Relaxed structures: P-4m2 CdZnTe2(001) [zincblende (100)] on Fm-3m CsH(100)

2 cells of CdZnTe2(001) on 2 of CsH(100), with [110] along [001]; the film is strained by +0.8% and +0.8% in the plane and −1.0% along its normal. The learned potential PET-MAD placed the film on the substrate, for up to three pairs of terminations. DFT then relaxed up to 6 Å on each side of the interface, with the rest of the substrate held and the rest of the film rigid, and the same atoms of each slab alone.

The interface (8 Cd, 12 Cs, 12 H, 16 Te and 8 Zn atoms), relaxed in r2SCAN+rVV10:
56
Lattice="4.4652 4.4652 0 -4.4652 4.4652 0 0 0 56" pbc="T T F"
Cs -2.233 6.696 7.215
Cs 2.232 6.696 7.215
H -0.005 4.459 7.28
H -0.005 8.924 7.28
H 2.224 2.231 10.356
Cs -4.454 4.474 10.37
Cs 0.012 4.474 10.37
H 2.224 6.696 10.356
H 0 0 13.535
Cs -2.233 2.233 13.535
Cs 2.233 2.233 13.535
H 0 4.465 13.535
Cs 0 0 16.693
H -2.233 2.233 16.693
H 2.233 2.233 16.693
Cs 0 4.465 16.693
Cs -2.195 2.231 19.762
H -4.445 4.448 19.898
H 0.041 4.468 19.896
Cs -2.209 6.679 19.876
H -2.149 2.297 22.642
Cs -4.392 4.505 23.204
Cs 0.066 4.516 23.202
H -2.17 6.751 23.715
Zn -2.17 6.755 25.379
Te -2.166 4.385 26.33
Te 2.296 4.661 26.325
Cd -4.402 4.524 28.066
Cd 0.067 4.524 28.07
Te 0.06 2.289 29.771
Te 0.058 6.759 29.771
Zn -2.174 2.292 31.216
Zn 2.291 2.292 31.216
Te -2.174 4.525 32.664
Te 2.291 4.525 32.664
Cd 0.059 0.059 34.375
Cd 0.059 4.525 34.375
Te 0.059 2.292 36.086
Te 0.059 6.757 36.086
Zn -2.174 2.292 37.534
Zn 2.291 2.292 37.534
Te -2.174 4.525 38.983
Te 2.291 4.525 38.983
Cd 0.059 0.059 40.694
Cd 0.059 4.525 40.694
Te 0.059 2.292 42.404
Te 0.059 6.757 42.404
Zn -2.174 2.292 43.853
Zn 2.291 2.292 43.853
Te -2.172 4.521 45.3
Te 2.292 4.53 45.298
Cd 0.059 0.068 47.021
Cd 0.062 4.531 47.023
Zn -2.178 2.297 48.782
Te 0.272 2.297 48.787
Te -0.16 6.764 48.785

The strained slab of P-4m2 CdZnTe2(001) [zincblende (100)] alone (8 Cd, 16 Te and 8 Zn atoms), relaxed in r2SCAN+rVV10:
32
Lattice="4.4652 4.4652 0 -4.4652 4.4652 0 0 0 35.84" pbc="T T F"
Zn 2.284 2.3 6.672
Te -2.172 4.316 6.668
Te 2.289 4.748 6.671
Cd -4.405 4.524 8.434
Cd 0.059 4.526 8.437
Te 0.057 2.294 10.159
Te 0.042 6.758 10.162
Zn -2.183 2.295 11.6
Zn 2.282 2.295 11.6
Te -2.183 4.528 13.048
Te 2.282 4.528 13.048
Cd 0.05 0.063 14.759
Cd 0.05 4.528 14.759
Te 0.05 2.295 16.47
Te 0.05 6.76 16.47
Zn -2.183 2.295 17.918
Zn 2.282 2.295 17.918
Te -2.183 4.528 19.367
Te 2.282 4.528 19.367
Cd 0.05 0.063 21.078
Cd 0.05 4.528 21.078
Te 0.05 2.295 22.788
Te 0.05 6.76 22.788
Zn -2.183 2.295 24.237
Zn 2.282 2.295 24.237
Te -2.181 4.524 25.684
Te 2.283 4.533 25.682
Cd 0.05 0.071 27.405
Cd 0.053 4.534 27.407
Zn -2.187 2.3 29.166
Te 0.263 2.3 29.172
Te -0.169 6.767 29.169
